Relaxed structures from a DFT study of a free-standing (110) film of 8 cation layers cut from polar orthorhombic (Pca21) ZrO2; polar axis c, with 1 × (3 O replaced by 2 N) on each face per 37 Å² cell

They can include metastable forms, forms that only their symmetry keeps from distorting, and reference structures, such as a clean host or a free molecule. Many lattices were held, and may come from another functional. Learned potentials proposed many of the starting structures, and made any amorphous part.

A film (4 N, 26 O and 16 Zr atoms), relaxed in r2SCAN+rVV10:
46
Lattice="5.0847 0 0 0 7.3097 0 0 0 27.1" pbc="T T F"
O 4.843 5.267 7.02
O 2.215 5.342 7.064
N 0.167 1.634 7.288
Zr 0.958 3.59 7.415
Zr 0.968 6.987 7.49
O 2.758 3.179 8.279
Zr 3.521 5.297 8.641
N 2.461 7.277 8.895
Zr 3.85 1.562 8.972
O 0.17 3.895 9.205
O 4.964 6.835 9.168
O 0.035 1.693 10.602
O 2.897 4.778 10.566
Zr 1.318 0.006 10.805
O 2.562 1.938 10.821
Zr 1.239 3.57 11.017
O 0.489 5.533 11.465
O 3.075 7.048 11.966
Zr 3.809 1.693 12.496
Zr 3.792 5.25 12.552
O 5.059 3.379 12.691
O 0.544 0.604 12.797
O 2.513 3.578 12.846
O 3.086 1.189 14.303
O 5.055 5.524 14.253
O 2.517 5.723 14.408
Zr 1.25 3.853 14.546
Zr 1.267 0.1 14.603
O 0.531 2.055 15.132
O 3.032 3.569 15.631
Zr 3.781 5.532 16.082
Zr 3.86 1.786 16.295
O 0.019 7.165 16.278
O 2.578 0.099 16.498
O 0.354 4.324 16.533
O 2.42 2.267 17.931
O 2.713 5.205 17.893
Zr 1.306 0.231 18.127
N 5.002 1.826 18.206
Zr 0.978 3.806 18.457
O 0.215 5.925 18.818
Zr 3.508 2.117 19.61
Zr 3.499 5.512 19.684
N 2.712 0.16 19.81
O 4.756 3.762 20.036
O 2.299 3.838 20.08

A film (4 N, 26 O and 16 Zr atoms), relaxed in r2SCAN+rVV10:
46
Lattice="5.0847 0 0 0 7.3097 0 0 0 27.1" pbc="T T F"
O 4.89 5.247 6.987
O 2.25 5.357 7.148
O 0.264 1.682 7.272
Zr 1.037 3.646 7.431
Zr 0.992 7.001 7.526
O 2.87 3.104 8.147
Zr 3.608 5.348 8.699
N 2.47 0.004 8.916
Zr 3.846 1.533 9.079
O 0.284 3.905 9.211
N 4.979 6.904 9.157
O 2.96 4.732 10.573
O 0.058 1.764 10.669
Zr 1.284 0.026 10.794
O 2.592 1.94 10.82
Zr 1.26 3.586 11.082
O 0.531 5.523 11.51
O 3.105 7.046 11.971
Zr 3.823 1.687 12.536
Zr 3.81 5.262 12.582
O 0.555 0.604 12.827
O 5.072 3.383 12.757
O 2.529 3.576 12.874
O 3.1 1.181 14.335
O 5.064 5.534 14.287
O 2.526 5.722 14.435
Zr 1.273 0.098 14.634
Zr 1.255 3.854 14.58
O 0.548 2.051 15.171
O 3.045 3.566 15.659
Zr 3.788 5.531 16.114
Zr 3.87 1.784 16.327
O 0.027 7.163 16.313
O 2.586 0.096 16.53
O 0.365 4.324 16.563
O 2.722 5.201 17.925
O 2.429 2.265 17.962
Zr 1.313 0.229 18.158
N 5.01 1.824 18.239
Zr 0.986 3.804 18.49
O 0.223 5.922 18.849
Zr 3.515 2.114 19.642
Zr 3.507 5.51 19.716
N 2.72 0.157 19.841
O 2.306 3.835 20.113
O 4.764 3.759 20.068

A film (4 N, 26 O and 16 Zr atoms), relaxed in r2SCAN+rVV10:
46
Lattice="5.0847 0 0 0 7.3097 0 0 0 27.1" pbc="T T F"
O 2.199 5.337 7.039
O 4.827 5.265 6.993
N 0.151 1.631 7.262
Zr 0.942 3.587 7.387
Zr 0.953 6.985 7.464
O 2.739 3.175 8.258
Zr 3.506 5.294 8.616
Zr 3.835 1.558 8.947
N 2.446 7.273 8.868
O 4.949 6.831 9.142
O 0.152 3.89 9.177
O 2.883 4.777 10.542
O 0.022 1.688 10.576
O 2.549 1.932 10.792
Zr 1.305 7.309 10.781
Zr 1.225 3.566 10.985
O 0.475 5.527 11.44
O 3.06 7.044 11.944
Zr 3.796 1.687 12.466
Zr 3.777 5.241 12.53
O 5.048 3.371 12.66
O 0.524 0.592 12.771
O 2.501 3.566 12.812
O 5.056 5.504 14.232
O 3.065 1.206 14.282
O 2.518 5.713 14.359
Zr 1.25 3.827 14.516
Zr 1.252 0.084 14.575
O 0.527 2.043 15.113
O 3.036 3.572 15.59
Zr 3.794 5.516 16.041
Zr 3.815 1.76 16.261
O 0.03 7.152 16.258
O 2.598 0.035 16.419
O 0.347 4.29 16.527
N 2.437 2.201 17.923
O 2.711 5.26 17.89
Zr 1.435 0.181 18.098
O 5.017 1.723 18.161
Zr 1.089 3.794 18.4
O 0.257 5.947 18.838
Zr 3.494 2.094 19.587
Zr 3.574 5.491 19.68
N 2.761 0.114 19.813
O 4.829 3.683 19.899
O 2.364 3.839 20.107
